Relaxed structures from a DFT study of PCl3 adsorbed on hydroxylated anatase TiO2(001), with 4.7 terminal OH per nm²

They can include metastable forms and reference structures, such as a clean host or a free molecule. Learned potentials proposed many of the starting structures, and made any amorphous part.

A slab (Cl3H12O78PTi36), relaxed in r2SCAN+rVV10 with the first 63 atoms held:
130
Lattice="11.3252 0 0 0 11.3252 0 0 0 33" pbc="T T F"
H 8.209 0.358 5
H 1.219 0.565 5.51
H 5.074 3.08 5.616
O 7.602 0.597 5.709
H 11.316 2.146 5.725
O 0.296 0.587 5.818
O 3.492 0.589 5.821
H 3.692 1.567 5.768
H 7.426 2.144 5.76
O 11.254 3.138 5.788
O 4.137 3.077 5.883
O 7.269 3.125 5.881
O 0.017 5.879 6.621
O 3.733 5.895 6.627
O 7.56 5.909 6.598
O 11.28 9.149 6.622
O 3.805 9.166 6.598
O 7.571 9.197 6.658
Ti 11.31 4.165 7.205
Ti 3.755 10.856 7.22
Ti 7.536 10.867 7.233
Ti 3.772 4.221 7.28
Ti 7.527 4.213 7.252
Ti 11.322 10.812 7.269
Ti -0.001 7.499 7.414
Ti 3.772 7.538 7.405
Ti 7.549 7.511 7.417
O 9.453 11.131 7.65
O 5.666 11.151 7.643
O 1.909 3.917 7.657
O 9.411 4.004 7.693
O 5.644 4.198 7.778
O 5.663 7.532 7.775
O 9.434 7.519 7.785
O 1.884 7.566 7.78
O 1.871 10.9 7.752
O 3.765 3.738 9.233
O 7.541 3.722 9.218
O 11.323 3.737 9.187
O 7.551 11.246 9.197
O 11.315 11.25 9.237
O 3.781 11.277 9.204
O 3.774 7.502 9.328
O 7.546 7.479 9.333
O 11.324 7.494 9.337
Ti 1.874 3.714 9.639
Ti 9.431 3.734 9.633
Ti 5.655 11.305 9.639
Ti 9.438 11.298 9.65
Ti 5.659 3.75 9.663
Ti 1.887 7.501 9.727
Ti 5.658 7.518 9.728
Ti 9.437 7.51 9.728
Ti 1.89 11.271 9.658
O 1.877 1.839 10.058
O 5.665 1.846 10.059
O 9.434 1.844 10.06
O 1.883 5.615 10.093
O 5.657 5.631 10.125
O 9.435 5.617 10.103
O 1.894 9.389 10.119
O 5.66 9.404 10.093
O 9.427 9.398 10.096
O 5.643 11.287 11.609
O 9.444 11.294 11.636
O 1.872 3.72 11.672
O 5.669 3.722 11.693
O 9.425 3.724 11.678
O 1.885 7.511 11.672
O 5.658 7.517 11.699
O 9.432 7.509 11.688
O 1.881 11.293 11.655
Ti 1.885 9.413 12.04
Ti 5.657 9.409 12.032
Ti 9.433 9.414 12.031
Ti 5.654 1.831 12.082
Ti 1.882 1.858 12.108
Ti 9.427 1.864 12.094
Ti 1.879 5.609 12.095
Ti 5.668 5.589 12.124
Ti 9.431 5.599 12.125
O 3.769 9.406 12.44
O 7.546 9.408 12.423
O 11.322 9.38 12.436
O 3.762 1.843 12.533
O 7.55 1.806 12.506
O 3.777 5.612 12.528
O 11.321 5.592 12.537
O 11.312 1.819 12.551
O 7.541 5.621 12.574
O 5.668 1.466 13.985
O 1.893 6.027 13.99
O 1.88 9.442 13.994
O 9.436 9.439 13.978
O 5.66 9.467 13.98
O 1.88 1.695 14.086
O 9.408 1.705 14.086
O 5.632 5.781 14.114
O 9.452 5.858 14.067
Ti 7.546 9.403 14.345
Ti 3.772 9.425 14.359
Ti 11.321 9.406 14.351
Ti 3.788 1.423 14.511
Ti 7.542 1.389 14.483
Ti 11.316 1.446 14.521
Ti 0.007 6.084 14.505
Ti 3.771 6.088 14.478
Ti 7.556 6.053 14.56
O 3.81 7.769 15.107
O 7.532 7.773 15.122
O 11.297 7.788 15.13
O 7.581 11.054 15.138
O 11.293 11.109 15.109
O 3.761 11.062 15.164
O 4.037 2.486 15.912
O 7.217 2.499 15.915
O 0.24 5.028 15.906
O 3.413 4.967 15.903
O 11.268 2.492 16.039
H 3.836 3.466 15.979
H 0.074 4.052 16.039
O 7.616 5.05 15.996
H 7.561 4.059 16.056
H 6.289 2.492 16.21
H 2.475 4.972 16.166
H 11.066 2.098 16.9
Cl 1.818 9.448 17.415
P 1.984 0.179 17.509
Cl 0.345 0.605 18.734
Cl 3.514 0.36 18.855

A slab (Cl3H12O78PTi36), relaxed in r2SCAN+rVV10 with the first 63 atoms held:
130
Lattice="11.3252 0 0 0 11.3252 0 0 0 33" pbc="T T F"
H 8.209 0.358 5
H 1.219 0.565 5.51
H 5.074 3.08 5.616
O 7.602 0.597 5.709
H 11.316 2.146 5.725
O 0.296 0.587 5.818
O 3.492 0.589 5.821
H 3.692 1.567 5.768
H 7.426 2.144 5.76
O 11.254 3.138 5.788
O 4.137 3.077 5.883
O 7.269 3.125 5.881
O 0.017 5.879 6.621
O 3.733 5.895 6.627
O 7.56 5.909 6.598
O 11.28 9.149 6.622
O 3.805 9.166 6.598
O 7.571 9.197 6.658
Ti 11.31 4.165 7.205
Ti 3.755 10.856 7.22
Ti 7.536 10.867 7.233
Ti 3.772 4.221 7.28
Ti 7.527 4.213 7.252
Ti 11.322 10.812 7.269
Ti -0.001 7.499 7.414
Ti 3.772 7.538 7.405
Ti 7.549 7.511 7.417
O 9.453 11.131 7.65
O 5.666 11.151 7.643
O 1.909 3.917 7.657
O 9.411 4.004 7.693
O 5.644 4.198 7.778
O 5.663 7.532 7.775
O 9.434 7.519 7.785
O 1.884 7.566 7.78
O 1.871 10.9 7.752
O 3.765 3.738 9.233
O 7.541 3.722 9.218
O 11.323 3.737 9.187
O 7.551 11.246 9.197
O 11.315 11.25 9.237
O 3.781 11.277 9.204
O 3.774 7.502 9.328
O 7.546 7.479 9.333
O 11.324 7.494 9.337
Ti 1.874 3.714 9.639
Ti 9.431 3.734 9.633
Ti 5.655 11.305 9.639
Ti 9.438 11.298 9.65
Ti 5.659 3.75 9.663
Ti 1.887 7.501 9.727
Ti 5.658 7.518 9.728
Ti 9.437 7.51 9.728
Ti 1.89 11.271 9.658
O 1.877 1.839 10.058
O 5.665 1.846 10.059
O 9.434 1.844 10.06
O 1.883 5.615 10.093
O 5.657 5.631 10.125
O 9.435 5.617 10.103
O 1.894 9.389 10.119
O 5.66 9.404 10.093
O 9.427 9.398 10.096
O 5.644 11.287 11.608
O 9.445 11.294 11.636
O 1.872 3.72 11.672
O 5.669 3.722 11.693
O 9.425 3.724 11.678
O 1.885 7.512 11.672
O 5.658 7.517 11.699
O 9.432 7.509 11.688
O 1.881 11.293 11.655
Ti 1.885 9.413 12.04
Ti 5.657 9.409 12.032
Ti 9.433 9.414 12.031
Ti 5.655 1.831 12.081
Ti 1.883 1.859 12.108
Ti 9.428 1.864 12.094
Ti 1.88 5.61 12.095
Ti 5.669 5.589 12.125
Ti 9.431 5.6 12.125
O 3.769 9.406 12.44
O 7.546 9.408 12.423
O 11.323 9.38 12.437
O 3.763 1.843 12.532
O 7.55 1.807 12.506
O 3.777 5.611 12.528
O 11.321 5.592 12.537
O 11.312 1.819 12.551
O 7.541 5.621 12.574
O 5.668 1.461 13.983
O 1.893 6.03 13.989
O 1.881 9.444 13.995
O 9.436 9.439 13.978
O 5.66 9.468 13.98
O 1.881 1.696 14.086
O 9.408 1.707 14.086
O 5.632 5.782 14.114
O 9.452 5.859 14.067
Ti 7.546 9.403 14.346
Ti 3.773 9.425 14.359
Ti 11.322 9.407 14.352
Ti 3.789 1.423 14.51
Ti 7.542 1.388 14.483
Ti 11.316 1.447 14.52
Ti 0.008 6.085 14.505
Ti 3.771 6.09 14.478
Ti 7.557 6.053 14.559
O 3.81 7.77 15.108
O 7.533 7.773 15.123
O 11.297 7.789 15.131
O 7.582 11.054 15.139
O 11.292 11.111 15.108
O 3.761 11.063 15.165
O 4.043 2.489 15.908
O 7.21 2.5 15.912
O 0.242 5.029 15.906
O 3.411 4.968 15.901
O 11.27 2.494 16.039
H 3.838 3.469 15.976
H 0.077 4.053 16.038
O 7.614 5.05 15.995
H 7.553 4.059 16.055
H 6.28 2.488 16.203
H 2.474 4.976 16.165
H 11.068 2.104 16.901
Cl 1.805 9.463 17.417
P 1.995 0.193 17.506
Cl 3.544 0.361 18.83
Cl 0.377 0.637 18.751

A slab (Cl3H12O78PTi36), relaxed in r2SCAN+rVV10 with the first 63 atoms held:
130
Lattice="11.3252 0 0 0 11.3252 0 0 0 33" pbc="T T F"
H 8.209 0.358 5
H 1.219 0.565 5.51
H 5.074 3.08 5.616
O 7.602 0.597 5.709
H 11.316 2.146 5.725
O 0.296 0.587 5.818
O 3.492 0.589 5.821
H 3.692 1.567 5.768
H 7.426 2.144 5.76
O 11.254 3.138 5.788
O 4.137 3.077 5.883
O 7.269 3.125 5.881
O 0.017 5.879 6.621
O 3.733 5.895 6.627
O 7.56 5.909 6.598
O 11.28 9.149 6.622
O 3.805 9.166 6.598
O 7.571 9.197 6.658
Ti 11.31 4.165 7.205
Ti 3.755 10.856 7.22
Ti 7.536 10.867 7.233
Ti 3.772 4.221 7.28
Ti 7.527 4.213 7.252
Ti 11.322 10.812 7.269
Ti -0.001 7.499 7.414
Ti 3.772 7.538 7.405
Ti 7.549 7.511 7.417
O 9.453 11.131 7.65
O 5.666 11.151 7.643
O 1.909 3.917 7.657
O 9.411 4.004 7.693
O 5.644 4.198 7.778
O 5.663 7.532 7.775
O 9.434 7.519 7.785
O 1.884 7.566 7.78
O 1.871 10.9 7.752
O 3.765 3.738 9.233
O 7.541 3.722 9.218
O 11.323 3.737 9.187
O 7.551 11.246 9.197
O 11.315 11.25 9.237
O 3.781 11.277 9.204
O 3.774 7.502 9.328
O 7.546 7.479 9.333
O 11.324 7.494 9.337
Ti 1.874 3.714 9.639
Ti 9.431 3.734 9.633
Ti 5.655 11.305 9.639
Ti 9.438 11.298 9.65
Ti 5.659 3.75 9.663
Ti 1.887 7.501 9.727
Ti 5.658 7.518 9.728
Ti 9.437 7.51 9.728
Ti 1.89 11.271 9.658
O 1.877 1.839 10.058
O 5.665 1.846 10.059
O 9.434 1.844 10.06
O 1.883 5.615 10.093
O 5.657 5.631 10.125
O 9.435 5.617 10.103
O 1.894 9.389 10.119
O 5.66 9.404 10.093
O 9.427 9.398 10.096
O 1.889 11.277 11.63
O 5.666 11.301 11.634
O 9.423 11.296 11.637
O 1.871 3.714 11.672
O 5.663 3.728 11.693
O 9.435 3.724 11.678
O 1.885 7.495 11.699
O 5.658 7.532 11.673
O 9.435 7.509 11.688
Ti 1.886 9.394 12.041
Ti 5.66 9.424 12.031
Ti 9.435 9.415 12.029
Ti 1.887 1.826 12.082
Ti 5.653 1.861 12.108
Ti 9.432 1.866 12.096
Ti 1.875 5.576 12.117
Ti 5.661 5.619 12.105
Ti 9.434 5.601 12.124
O 3.775 9.413 12.436
O 7.547 9.388 12.433
O 11.321 9.391 12.428
O 3.774 1.835 12.528
O 11.31 1.81 12.512
O 3.765 5.615 12.529
O 7.544 5.6 12.543
O 7.552 1.819 12.554
O 0.001 5.607 12.568
O 1.871 1.482 13.989
O 5.647 6.037 14.002
O 5.665 9.446 13.987
O 1.883 9.453 13.989
O 9.433 9.455 13.976
O 5.652 1.682 14.076
O 9.451 1.716 14.097
O 1.91 5.772 14.104
O 9.417 5.869 14.063
Ti 7.551 9.414 14.349
Ti 11.322 9.392 14.348
Ti 3.774 9.431 14.355
Ti 3.753 1.417 14.518
Ti 7.54 1.448 14.524
Ti 11.324 1.397 14.481
Ti 3.768 6.098 14.481
Ti 7.534 6.093 14.508
Ti 11.312 6.041 14.551
O 0.013 7.76 15.115
O 3.74 7.777 15.116
O 7.56 7.8 15.134
O 7.544 11.113 15.116
O 11.311 11.056 15.132
O 3.792 11.059 15.163
O 0.329 2.489 15.929
O 3.513 2.48 15.918
O 4.11 4.974 15.906
O 7.325 5.04 15.911
O 7.52 2.495 16.041
H 3.7 3.461 15.979
H 7.45 4.057 16.038
O 11.252 5.04 15.989
H 11.31 4.051 16.061
H 1.26 2.478 16.216
H 5.04 4.993 16.193
H 7.427 2.091 16.917
Cl 9.414 9.475 17.42
P 9.607 0.199 17.504
Cl 11.165 0.371 18.818
Cl 7.996 0.655 18.755

A slab (Cl3H12O78PTi36), relaxed in r2SCAN+rVV10 with the first 63 atoms held:
130
Lattice="11.3252 0 0 0 11.3252 0 0 0 33" pbc="T T F"
H 8.209 0.358 5
H 1.219 0.565 5.51
H 5.074 3.08 5.616
O 7.602 0.597 5.709
H 11.316 2.146 5.725
O 0.296 0.587 5.818
O 3.492 0.589 5.821
H 3.692 1.567 5.768
H 7.426 2.144 5.76
O 11.254 3.138 5.788
O 4.137 3.077 5.883
O 7.269 3.125 5.881
O 0.017 5.879 6.621
O 3.733 5.895 6.627
O 7.56 5.909 6.598
O 11.28 9.149 6.622
O 3.805 9.166 6.598
O 7.571 9.197 6.658
Ti 11.31 4.165 7.205
Ti 3.755 10.856 7.22
Ti 7.536 10.867 7.233
Ti 3.772 4.221 7.28
Ti 7.527 4.213 7.252
Ti 11.322 10.812 7.269
Ti -0.001 7.499 7.414
Ti 3.772 7.538 7.405
Ti 7.549 7.511 7.417
O 9.453 11.131 7.65
O 5.666 11.151 7.643
O 1.909 3.917 7.657
O 9.411 4.004 7.693
O 5.644 4.198 7.778
O 5.663 7.532 7.775
O 9.434 7.519 7.785
O 1.884 7.566 7.78
O 1.871 10.9 7.752
O 3.765 3.738 9.233
O 7.541 3.722 9.218
O 11.323 3.737 9.187
O 7.551 11.246 9.197
O 11.315 11.25 9.237
O 3.781 11.277 9.204
O 3.774 7.502 9.328
O 7.546 7.479 9.333
O 11.324 7.494 9.337
Ti 1.874 3.714 9.639
Ti 9.431 3.734 9.633
Ti 5.655 11.305 9.639
Ti 9.438 11.298 9.65
Ti 5.659 3.75 9.663
Ti 1.887 7.501 9.727
Ti 5.658 7.518 9.728
Ti 9.437 7.51 9.728
Ti 1.89 11.271 9.658
O 1.877 1.839 10.058
O 5.665 1.846 10.059
O 9.434 1.844 10.06
O 1.883 5.615 10.093
O 5.657 5.631 10.125
O 9.435 5.617 10.103
O 1.894 9.389 10.119
O 5.66 9.404 10.093
O 9.427 9.398 10.096
O 5.65 11.287 11.609
O 9.439 11.294 11.639
O 1.875 3.721 11.67
O 5.662 3.722 11.692
O 9.431 3.724 11.678
O 1.883 7.511 11.674
O 5.66 7.518 11.698
O 9.428 7.509 11.685
O 1.879 11.293 11.656
Ti 1.882 9.412 12.042
Ti 5.658 9.41 12.034
Ti 9.429 9.414 12.029
Ti 5.652 1.83 12.083
Ti 1.886 1.859 12.105
Ti 9.431 1.865 12.095
Ti 1.883 5.608 12.095
Ti 5.664 5.589 12.122
Ti 9.432 5.602 12.123
O 3.769 9.414 12.437
O 7.544 9.407 12.432
O 11.319 9.383 12.436
O 3.762 1.835 12.531
O 7.552 1.814 12.504
O 11.315 1.812 12.545
O 3.777 5.62 12.526
O 11.323 5.593 12.536
O 7.539 5.613 12.57
O 5.668 1.469 13.983
O 1.896 5.998 13.998
O 1.876 9.431 13.996
O 9.433 9.411 13.975
O 5.66 9.466 13.984
O 1.881 1.724 14.089
O 9.414 1.72 14.09
O 5.63 5.783 14.112
O 9.45 5.879 14.06
Ti 3.77 9.435 14.354
Ti 7.546 9.4 14.356
Ti 11.313 9.403 14.351
Ti 0.004 1.448 14.515
Ti 3.786 1.426 14.519
Ti 7.544 1.398 14.474
Ti 7.552 6.046 14.549
Ti 0.011 6.076 14.501
Ti 3.772 6.097 14.485
O 0.007 7.78 15.138
O 3.797 7.777 15.111
O 7.514 7.761 15.132
O 7.583 11.063 15.118
O 11.306 11.109 15.081
O 3.736 11.066 15.155
O 4.054 2.49 15.913
O 7.214 2.496 15.919
O 0.202 5.017 15.904
O 3.45 4.984 15.923
H 3.862 3.471 15.984
H 0.073 4.034 16.036
H 7.543 4.041 16.042
O 7.619 5.034 15.98
O 11.291 2.476 16.056
H 6.286 2.475 16.213
H 2.527 5 16.228
H 10.901 2.124 16.863
Cl 9.468 9.431 17.36
P 9.503 7.351 17.547
Cl 11.141 7.146 18.776
Cl 7.976 7.103 18.894
